Relaxed crystal structures

CuNi4O5 (C2/m), relaxed in r2SCAN+U+rVV10:
{"group": "C2/m", "cell": {"a": 9.267, "b": 4.154, "c": 6.524, "beta": 133.4}, "sites": [["Cu", "2a", 0, 0, 0], ["Ni", "4i", 0.2002, 0, 0.5993], ["Ni", "4i", 0.3983, 0, 0.1991], ["O", "2b", 0, 0.5, 0], ["O", "4i", 0.0977, 0, 0.8051], ["O", "4i", 0.3135, 0, 0.4197]]}

CuNi4O5 (P-1), relaxed in r2SCAN+U+rVV10:
{"group": "P-1", "cell": {"a": 2.97, "b": 5.079, "c": 6.537, "alpha": 97.56, "beta": 102.55, "gamma": 104.74}, "sites": [["Cu", "1a", 0, 0, 0], ["Ni", "2i", 0.1949, 0.7978, 0.6006], ["Ni", "2i", 0.4171, 0.6022, 0.199], ["O", "1h", 0.5, 0.5, 0.5], ["O", "2i", 0.1075, 0.9031, 0.2986], ["O", "2i", 0.2405, 0.6894, 0.8947]]}

CuMg4O5 (P-1), relaxed in r2SCAN+U+rVV10:
{"group": "P-1", "cell": {"a": 2.991, "b": 5.095, "c": 6.565, "alpha": 97.73, "beta": 102.43, "gamma": 104.3}, "sites": [["Cu", "1a", 0, 0, 0], ["Mg", "2i", 0.1978, 0.7975, 0.6039], ["Mg", "2i", 0.41, 0.6041, 0.1984], ["O", "1h", 0.5, 0.5, 0.5], ["O", "2i", 0.1035, 0.9024, 0.3001], ["O", "2i", 0.2499, 0.6889, 0.8962]]}

CuMg4O5 (C2/m), relaxed in r2SCAN+U+rVV10:
{"group": "C2/m", "cell": {"a": 9.791, "b": 2.931, "c": 7.273, "beta": 117.17}, "sites": [["Cu", "2a", 0, 0, 0], ["Mg", "4i", 0.2004, 0, 0.7954], ["Mg", "4i", 0.3986, 0, 0.601], ["O", "2c", 0, 0, 0.5], ["O", "4i", 0.2089, 0, 0.3105], ["O", "4i", 0.5994, 0, 0.9034]]}

CuCo4O5 (P-1), relaxed in r2SCAN+U+rVV10:
{"group": "P-1", "cell": {"a": 3.012, "b": 5.171, "c": 6.6, "alpha": 97.46, "beta": 101.95, "gamma": 104.57}, "sites": [["Cu", "1a", 0, 0, 0], ["Co", "2i", 0.1994, 0.7987, 0.6009], ["Co", "2i", 0.419, 0.6016, 0.1977], ["O", "1h", 0.5, 0.5, 0.5], ["O", "2i", 0.0979, 0.9019, 0.2969], ["O", "2i", 0.2364, 0.6943, 0.8971]]}

CuNi2O3 (C2/m), relaxed in r2SCAN+U+rVV10:
{"group": "C2/m", "cell": {"a": 5.282, "b": 2.869, "c": 7.398, "beta": 96.4}, "sites": [["Cu", "2a", 0, 0, 0], ["Ni", "4i", 0.3057, 0, 0.3361], ["O", "2c", 0, 0, 0.5], ["O", "4i", 0.5989, 0, 0.1782]]}

Li2CuO3 (C2/m), relaxed in r2SCAN+U+rVV10:
{"group": "C2/m", "cell": {"a": 4.906, "b": 8.563, "c": 4.955, "beta": 108.88}, "sites": [["Cu", "4g", 0, 0.1659, 0], ["Li", "2b", 0, 0.5, 0], ["Li", "2c", 0, 0, 0.5], ["Li", "4h", 0, 0.663, 0.5], ["O", "4i", 0.2247, 0, 0.235], ["O", "8j", 0.2589, 0.3225, 0.2283]]}

Li2CuO3 (C2/m), relaxed in r2SCAN:
{"group": "C2/m", "cell": {"a": 4.948, "b": 8.56, "c": 4.995, "beta": 109.5}, "sites": [["Cu", "4g", 0, 0.1666, 0], ["Li", "2b", 0, 0.5, 0], ["Li", "2c", 0, 0, 0.5], ["Li", "4h", 0, 0.664, 0.5], ["O", "4i", 0.2182, 0, 0.231], ["O", "8j", 0.2564, 0.3204, 0.226]]}

LiCuO2 (R-3m), relaxed in r2SCAN+U+rVV10:
{"group": "R-3m", "cell": {"a": 2.879, "c": 14.147}, "sites": [["Li", "3a", 0, 0, 0], ["Cu", "3b", 0, 0, 0.5], ["O", "6c", 0, 0, 0.2436]]}

LiCuO2 (I41/amd), relaxed in r2SCAN+U+rVV10:
{"group": "I4_1/amd", "origin": 1, "cell": {"a": 3.998, "c": 8.265}, "sites": [["Cu", "4a", 0, 0, 0], ["Li", "4b", 0, 0, 0.5], ["O", "8e", 0, 0, 0.2339]]}

LiCu2O3 (Immm), relaxed in r2SCAN+U+rVV10:
{"group": "Immm", "cell": {"a": 2.843, "b": 8.561, "c": 4.278}, "sites": [["Li", "2a", 0, 0, 0], ["Cu", "4g", 0, 0.3352, 0], ["O", "2c", 0.5, 0.5, 0], ["O", "4h", 0, 0.3228, 0.5]]}

LiCuO2 (P21/c), relaxed in r2SCAN+U+rVV10:
{"group": "P2_1/c", "cell": {"a": 4.862, "b": 6.052, "c": 4.925, "beta": 104.19}, "sites": [["Li", "4e", 0.2358, 0.1212, 0.4941], ["Cu", "4e", 0.2655, 0.6266, 0.504], ["O", "4e", 0.0525, 0.6666, 0.7654], ["O", "4e", 0.4866, 0.0857, 0.2199]]}

LiCuO2 (Fd-3m), relaxed in r2SCAN+U+rVV10:
{"group": "Fd-3m", "origin": 2, "cell": {"a": 8.148}, "sites": [["Li", "16c", 0, 0, 0], ["Cu", "16d", 0.5, 0.5, 0.5], ["O", "32e", 0.2562, 0.2562, 0.2562]]}
